Relaxed structures: Ca(111) on Al-ended V2AlC(0001) (211 MAX structure)

The metal film is strained to fit the substrate, and the learned potential PET-MAD placed it. DFT then relaxed the substrate's upper half and the film's two nearest planes, with the rest of the film rigid.

The substrate's slab alone (26 Al, 26 C and 52 V atoms), relaxed in r2SCAN+rVV10:
104
Lattice="-10.0799 2.4941 0 -7.1999 -7.4824 0 0 0 34.3951" pbc="T T F"
V -12.962 -5.817 5.5
V -10.082 -5.817 5.5
V -7.202 -5.817 5.5
V -14.402 -3.323 5.5
V -11.522 -3.323 5.5
V -8.642 -3.323 5.5
V -5.762 -3.323 5.5
V -12.962 -0.829 5.5
V -10.082 -0.829 5.5
V -7.202 -0.829 5.5
V -4.322 -0.829 5.5
V -1.442 -0.829 5.5
V -8.642 1.665 5.5
C -7.202 -7.48 6.545
C -14.402 -4.986 6.545
C -11.522 -4.986 6.545
C -8.642 -4.986 6.545
C -5.762 -4.986 6.545
C -12.962 -2.492 6.545
C -10.082 -2.492 6.545
C -7.202 -2.492 6.545
C -4.322 -2.492 6.545
C -11.522 0.002 6.545
C -8.642 0.002 6.545
C -5.762 0.002 6.545
C -2.882 0.002 6.545
V -8.642 -6.649 7.694
V -15.842 -4.155 7.694
V -12.962 -4.155 7.694
V -10.082 -4.155 7.694
V -7.202 -4.155 7.694
V -4.322 -4.155 7.694
V -11.522 -1.661 7.694
V -8.642 -1.661 7.694
V -5.762 -1.661 7.694
V -2.882 -1.661 7.694
V -10.082 0.833 7.694
V -7.202 0.833 7.694
V -4.322 0.833 7.694
Al -12.96 -5.82 9.853
Al -10.08 -5.82 9.853
Al -7.2 -5.82 9.853
Al -14.4 -3.325 9.853
Al -11.52 -3.325 9.853
Al -8.64 -3.325 9.853
Al -5.76 -3.325 9.853
Al -12.96 -0.831 9.853
Al -10.08 -0.831 9.853
Al -7.2 -0.831 9.853
Al -4.32 -0.831 9.853
Al -1.44 -0.831 9.853
Al -8.64 1.663 9.853
V -8.64 -6.651 12.003
V -15.84 -4.157 12.003
V -12.96 -4.157 12.003
V -10.08 -4.157 12.003
V -7.2 -4.157 12.003
V -4.32 -4.157 12.003
V -11.52 -1.663 12.003
V -8.64 -1.663 12.003
V -5.76 -1.663 12.003
V -2.88 -1.663 12.003
V -10.08 0.831 12.003
V -7.2 0.831 12.003
V -4.32 0.831 12.003
C -14.4 -4.988 13.129
C -11.52 -4.988 13.129
C -8.64 -4.988 13.129
C -5.76 -4.988 13.129
C -12.96 -2.494 13.129
C -10.08 -2.494 13.129
C -7.2 -2.494 13.129
C -4.32 -2.494 13.129
C -11.52 0 13.129
C -8.64 0 13.129
C -5.76 0 13.129
C -2.88 0 13.129
C 0 0 13.129
V -12.96 -5.82 14.257
V -10.08 -5.82 14.257
V -7.2 -5.82 14.257
V -14.4 -3.326 14.257
V -11.52 -3.326 14.257
V -8.64 -3.326 14.257
V -5.76 -3.326 14.257
V -12.96 -0.832 14.257
V -10.08 -0.832 14.257
V -7.2 -0.832 14.257
V -4.32 -0.832 14.257
V -1.44 -0.832 14.257
V -8.64 1.663 14.257
Al -8.639 -6.65 16.409
Al -15.839 -4.156 16.409
Al -12.959 -4.156 16.409
Al -10.079 -4.156 16.409
Al -7.199 -4.156 16.409
Al -4.319 -4.156 16.409
Al -11.519 -1.662 16.409
Al -8.639 -1.662 16.409
Al -5.759 -1.662 16.409
Al -2.879 -1.662 16.409
Al -10.079 0.832 16.409
Al -7.199 0.833 16.409
Al -4.319 0.833 16.409

The strained film alone (28 Ca atoms), relaxed in r2SCAN+rVV10:
28
Lattice="-10.0799 2.4941 0 -7.1999 -7.4824 0 0 0 34.3951" pbc="T T F"
Ca -16.305 -4.499 18.679
Ca -12.396 -4.143 18.679
Ca -8.488 -3.786 18.679
Ca -4.579 -3.43 18.679
Ca -10.75 -0.579 18.679
Ca -6.842 -0.223 18.679
Ca -2.933 0.133 18.679
Ca -8.276 -6.052 21.824
Ca -14.447 -3.202 21.824
Ca -10.539 -2.846 21.824
Ca -6.63 -2.489 21.824
Ca -2.722 -2.133 21.824
Ca -8.893 0.717 21.824
Ca -4.984 1.074 21.824
Ca -14.245 -5.462 25.044
Ca -10.336 -5.105 25.044
Ca -6.428 -4.749 25.044
Ca -12.599 -1.898 25.044
Ca -8.691 -1.542 25.044
Ca -4.782 -1.186 25.044
Ca -0.874 -0.83 25.044
Ca -16.302 -4.511 28.248
Ca -12.394 -4.155 28.248
Ca -8.485 -3.799 28.248
Ca -4.576 -3.443 28.248
Ca -10.748 -0.592 28.248
Ca -6.839 -0.236 28.248
Ca -2.931 0.121 28.248
